Relaxed surfaces of Mg6VO8 (Fm-3m)

Miller indices refer to the conventional cell with roughly a = 8.5 Å. A slab's termination, or an adsorbate's site, needn't be the most stable one. Unless it was free, the lattice is the bulk crystal's, which may come from another functional.

A (311) slab with O2H added as an adsorbate (HMg36O50V6, net moment 5 μB), relaxed in r2SCAN+U with the first 27 atoms held:
93
Lattice="5.9256 0 0 0 19.6953 0 0 0 22.1761" pbc="T T F"
O 5.766 14.513 6.222
O 2.892 3.986 6.26
Mg 5.877 16.85 6.32
Mg 1.678 2.62 6.365
Mg 4.748 12.779 6.375
O 0.092 3.61 6.728
O 1.546 8.771 6.706
O 4.424 8.897 6.698
O 1.258 18.29 6.69
O 3.081 13.645 6.801
O 4.519 18.199 6.778
Mg 4.407 4.776 7.106
Mg 1.512 5.025 7.216
V 2.949 9.672 7.183
Mg 2.946 19.386 7.25
Mg 0.073 9.95 7.34
Mg 1.472 14.611 7.36
V 5.877 19.547 7.358
O 1.454 1.06 7.592
Mg 4.333 14.954 7.561
O 4.579 0.983 7.691
O 4.502 11.313 7.694
O 5.905 6.226 7.911
O 2.948 6.261 7.926
O 1.673 11.086 7.874
O 2.861 16.101 8.192
O 5.875 16.17 8.19
Mg 4.431 7.579 8.331
Mg 5.742 2.699 8.444
Mg 1.498 7.6 8.385
Mg 2.947 12.473 8.458
Mg 1.437 17.406 8.767
Mg 4.392 17.446 8.761
O 3.034 9.035 8.971
O 0.005 18.884 9.106
O 1.296 4.164 9.163
O 4.559 4.166 9.162
O 0.026 8.956 9.16
O 1.581 13.998 9.334
O 2.945 18.792 9.254
O 4.326 13.99 9.354
Mg 2.968 5.393 9.712
Mg 4.505 10.329 9.706
Mg 1.516 0.495 9.82
V 5.913 5.394 9.753
Mg 1.536 10.262 9.787
Mg 4.427 0.404 9.932
V 2.902 15.195 9.984
Mg 5.898 15.189 9.987
O 1.295 6.572 10.222
O 5.903 1.796 10.299
O 4.595 6.59 10.251
O 2.996 11.6 10.425
O 2.992 1.761 10.528
O 4.244 16.392 10.514
O 0.042 11.528 10.618
O 1.509 16.467 10.581
Mg 1.509 3.207 10.996
Mg 5.922 8.016 11.027
Mg 4.399 3.248 11.115
Mg 1.49 12.897 11.114
Mg 4.437 12.879 11.076
Mg 2.795 17.991 11.333
O 0.003 4.549 11.414
O 2.946 4.57 11.529
O 4.61 9.539 11.709
O 2.9 14.311 11.711
O 1.436 9.444 11.767
O 5.878 14.211 11.837
O 1.61 19.497 11.761
O 4.389 19.29 11.926
Mg 0.021 0.929 12.242
Mg 1.467 5.73 12.347
Mg 2.983 10.696 12.324
V 2.901 1.209 12.372
Mg 4.24 6.132 12.42
V 5.893 10.552 12.351
Mg 4.348 15.52 12.431
Mg 1.421 15.893 12.544
O 0.01 7.014 12.728
O 4.38 2.027 12.816
O 1.499 2.159 12.786
O 4.514 11.891 12.948
O 1.38 11.91 12.955
O 3.036 16.912 12.992
O 2.727 6.828 13.296
Mg 4.663 17.896 13.306
Mg 1.402 8.155 13.498
Mg 5.892 13.099 13.452
O 5.757 16.367 13.505
O 0.319 9.778 14.208
H 1.793 10.944 14.282
O 1.727 10.003 14.608

A (311) slab with O2H added as an adsorbate (HMg36O50V6, net moment 5 μB), relaxed in r2SCAN+U with the first 27 atoms held:
93
Lattice="5.9256 0 0 0 19.6953 0 0 0 22.1761" pbc="T T F"
O 5.766 14.513 6.222
O 2.892 3.986 6.26
Mg 5.877 16.85 6.32
Mg 1.678 2.62 6.365
Mg 4.748 12.779 6.375
O 0.092 3.61 6.728
O 1.546 8.771 6.706
O 4.424 8.897 6.698
O 1.258 18.29 6.69
O 3.081 13.645 6.801
O 4.519 18.199 6.778
Mg 4.407 4.776 7.106
Mg 1.512 5.025 7.216
V 2.949 9.672 7.183
Mg 2.946 19.386 7.25
Mg 0.073 9.95 7.34
Mg 1.472 14.611 7.36
V 5.877 19.547 7.358
O 1.454 1.06 7.592
Mg 4.333 14.954 7.561
O 4.579 0.983 7.691
O 4.502 11.313 7.694
O 5.905 6.226 7.911
O 2.948 6.261 7.926
O 1.673 11.086 7.874
O 2.861 16.101 8.192
O 5.875 16.17 8.19
Mg 4.429 7.586 8.337
Mg 5.734 2.691 8.434
Mg 1.503 7.611 8.396
Mg 2.952 12.468 8.457
Mg 1.438 17.403 8.764
Mg 4.389 17.442 8.758
O 3.03 9.033 8.976
O 0.005 18.882 9.104
O 1.291 4.161 9.159
O 4.56 4.161 9.151
O 0.029 8.947 9.176
O 2.944 18.789 9.249
O 1.58 14.005 9.325
O 4.325 13.996 9.352
Mg 2.974 5.38 9.705
V 5.923 5.402 9.736
Mg 4.505 10.327 9.743
Mg 1.516 0.482 9.816
Mg 1.53 10.271 9.804
Mg 4.427 0.39 9.93
V 2.9 15.195 9.982
Mg 5.896 15.199 9.985
O 1.293 6.564 10.227
O 5.902 1.788 10.294
O 4.593 6.58 10.261
O 2.995 11.605 10.421
O 2.991 1.744 10.52
O 4.241 16.402 10.515
O 0.036 11.522 10.607
O 1.509 16.475 10.578
Mg 1.501 3.185 10.978
Mg 4.403 3.222 11.085
Mg 5.877 8.034 11.056
Mg 1.478 12.898 11.081
Mg 4.449 12.882 11.067
Mg 2.799 17.98 11.33
O 5.917 4.536 11.418
O 2.947 4.526 11.5
O 4.616 9.573 11.73
O 2.895 14.318 11.702
O 5.881 14.233 11.82
O 1.612 19.49 11.761
O 1.441 9.436 11.862
O 4.393 19.282 11.923
Mg 0.021 0.918 12.241
Mg 1.489 5.652 12.345
V 2.9 1.201 12.366
Mg 4.306 6.028 12.393
V 5.905 10.598 12.424
Mg 2.974 10.781 12.369
Mg 4.345 15.51 12.429
Mg 1.418 15.888 12.532
O 0.051 6.98 12.734
O 4.378 2.018 12.812
O 1.497 2.153 12.782
O 1.38 11.939 12.87
O 4.529 11.949 12.954
O 3.036 16.907 12.994
O 2.795 6.702 13.302
Mg 4.667 17.884 13.298
Mg 1.519 8.059 13.378
Mg 0.016 13.131 13.445
O 5.758 16.352 13.516
O 0.075 10.07 14.288
O 1.432 9.6 14.694
H 1.324 9.547 15.65
